Computed properties of ScGa2Zr3N6 (C2/m)

This crystal was built from ScZrN2 (P4/mmm; itself a constructed crystal) by replacing 66.7% of the Sc by Ga in an ordered pattern.

Method
The DFT code relaxed the cell in r2SCAN, with the DFT code's soft PAW datasets, plane waves to 500 eV, Gaussian smearing of 0.1 eV. A copy was also relaxed with the hybrid HSE06 and PBEsol.

Computing times, on virtual CPUs of a shared AMD EPYC server
Method | k-points | One run
r2SCAN | 7×7×5 | 69 s on 1 CPU
PBEsol | 7×7×5 | 48 s on 1 CPU
HSE06 | 7×7×5 | 68 s on 6 CPUs
One run is the wall time to compute the 12-atom cell from scratch, at fixed geometry with those k-points, plus any analysis of its bands, orbitals and charges, which differs between methods.

HSE06 tends to make a metal's bands too wide and its moments too large, so a GGA is often nearer to measurement. The density of states is a broadened average over interpolated bands, and can be 20% or more from the value at the Fermi level itself.

Structure
data_ScGa2Zr3N6
_symmetry_space_group_name_H-M 'C2/m'
_symmetry_Int_Tables_number 12
_cell_length_a 10.098
_cell_length_b 4.504
_cell_length_c 6.374
_cell_angle_alpha 90
_cell_angle_beta 108.84
_cell_angle_gamma 90
loop_
_atom_site_label
_atom_site_fract_x
_atom_site_fract_y
_atom_site_fract_z
N1 0 0 0.5
N2 0.3298 0 0.1704
N3 0 0 0
N4 0.3282 0 0.656
Ga1 0.1733 0 0.3402
Sc1 0 0.5 0
Zr1 0.1633 0 0.836
Zr2 0 0.5 0.5

Stability
At 0 K, r2SCAN finds it unstable, with imaginary vibration at the zone centre (down to 58i cm⁻¹), though PBEsol finds no imaginary vibration at the zone centre. Its r2SCAN energy of mixing from ScZrN2 and GaZrN2 in the P4/mmm structure is +19 meV/atom.

Properties
Property | Method and value
Formation energy (eV/atom) | r2SCAN gives −1.270, HSE06 gives −1.164, PBEsol gives −1.245
Volume per atom (Å³) | r2SCAN gives 11.43, HSE06 gives 11.27, PBEsol gives 11.25
Bulk modulus (GPa) | PBEsol gives 218
Density of states within 0.4 eV of E_F (states/eV per atom) | r2SCAN gives 0.25, HSE06 gives 0.21, PBEsol gives 0.26
Shear modulus (GPa) | PBEsol gives 123

It has no band gap in r2SCAN. It has none in HSE06 either.